Relaxed structures from a DFT study of these cases:
- a (111) superlattice of perovskite SrTiO3 and BaTiO3; 2 and 2 cation planes in turn, stress-free
- perovskite BaTiO3; stress-free

They can include metastable forms, forms that only their symmetry keeps from distorting, and reference structures, such as a clean host or a free molecule. Many lattices were held, and may come from another functional. Learned potentials proposed many of the starting structures, and made any amorphous part.

A crystal, started in the perovskite structure (4 Ba, 24 O, 4 Sr and 8 Ti atoms), relaxed in PBEsol with the lattice free:
40
Lattice="3.9446 -3.9512 0.0067 3.9351 3.9282 7.8748 -3.9311 -3.9511 7.8842" pbc="T T T"
O 2.021 -1.985 0.043
Ti 1.923 -1.914 1.93
O 2.02 -3.972 2.029
O 0.034 -1.986 2.031
O 3.96 -2.035 1.989
O 1.971 -0.037 1.981
Sr 3.903 -3.909 3.912
O -1.917 -1.985 3.982
O 1.979 -2.035 3.97
O 1.962 1.929 3.97
Ti 1.929 -5.865 5.876
O 1.978 -3.988 5.926
O 0.023 -2.035 5.927
O 3.966 -2.022 5.917
Ti 1.905 -1.943 5.851
Ti 5.862 -1.935 5.87
O 1.964 -0.051 5.912
O 0.041 -5.937 5.976
O -1.918 -3.971 5.968
O 5.947 -0.046 5.957
O 3.973 1.968 5.954
Sr -0.034 -3.908 7.85
Ba 3.928 -3.94 7.875
O -1.959 -2.035 7.909
O 1.968 -2.022 7.915
Ba 3.923 0.008 7.871
O 2.006 1.968 7.922
Ti 1.912 -5.895 9.797
Ti 1.924 -1.935 9.809
Ti 5.882 -1.916 9.829
O 1.971 -4.002 9.857
O 0.028 -2.022 9.855
O 3.98 -1.983 9.9
O 2.009 -0.046 9.896
Ba -0.01 -3.94 11.814
Ba 3.93 -3.943 11.816
Sr 3.903 0.031 11.789
O 2.013 -1.983 11.868
Ti 1.944 -1.916 13.768
Sr 3.91 -3.92 15.734

A crystal, started in the perovskite structure (4 Ba, 24 O, 4 Sr and 8 Ti atoms), relaxed in r2SCAN+rVV10 with the lattice free:
40
Lattice="3.9543 -3.9603 0.0064 3.9441 3.937 7.8929 -3.9413 -3.9601 7.903" pbc="T T T"
Ti 1.927 -1.919 1.935
O 2.024 -3.981 2.033
O 0.036 -1.984 2.034
O 3.971 -2.038 1.988
O 1.972 -0.038 1.981
Sr 3.918 -3.924 3.927
O -1.923 -1.984 3.993
O 1.978 -2.037 3.98
O 1.962 1.933 3.98
Ti 1.933 -5.879 5.89
O 1.978 -3.999 5.935
O 0.023 -2.037 5.936
Ti 1.907 -1.95 5.863
O 3.977 -2.027 5.926
Ti 5.875 -1.939 5.883
O 1.964 -0.054 5.921
O 0.042 -5.945 5.988
O -1.923 -3.981 5.982
O 5.961 -0.048 5.97
O -1.916 -5.944 7.948
Ba 3.938 -3.95 7.895
Sr -0.03 -3.924 7.875
O -1.969 -2.037 7.928
O 1.969 -2.027 7.935
Ba 3.933 0.006 7.89
O 2.011 1.976 7.943
Ti 1.913 -5.91 9.818
Ti 1.927 -1.938 9.832
O 1.971 -4.014 9.876
O 0.029 -2.027 9.874
O 3.992 -1.984 9.923
Ti 5.897 -1.918 9.854
O 2.013 -0.048 9.919
Ba -0.009 -3.95 11.843
Ba 3.94 -3.954 11.845
Sr 3.916 0.023 11.822
O 2.018 -1.984 11.898
Ti 1.949 -1.918 13.802
O 0.044 -1.984 13.871
Sr 3.923 -3.937 15.776

A crystal, started in the perovskite structure (BaSrTi2O6), relaxed in LDA with the lattice free:
{"group": "Cm", "cell": {"a": 9.571, "b": 5.518, "c": 9.547, "beta": 109.54}, "sites": [["Ba", "2a", 0.0027, 0.5, 0.5008], ["Ba", "2a", 0.2528, 0, 0.7512], ["O", "2a", 0.2447, 0, 0.2463], ["O", "2a", 0.2502, 0.5, 0.7538], ["O", "2a", 0.4951, 0.5, 0.4973], ["O", "2a", 0.4997, 0, 0.0028], ["O", "4b", 0.247, 0.2514, 0.0031], ["O", "4b", 0.2475, 0.2512, 0.496], ["O", "4b", 0.4962, 0.2527, 0.2466], ["O", "4b", 0.4983, 0.2529, 0.7526], ["Sr", "2a", 0.0061, 0, 0.0022], ["Sr", "2a", 0.2559, 0.5, 0.2511], ["Ti", "2a", 0.1309, 0, 0.3735], ["Ti", "2a", 0.1333, 0.5, 0.8807], ["Ti", "2a", 0.3819, 0.5, 0.6273], ["Ti", "2a", 0.3823, 0, 0.1269]]}
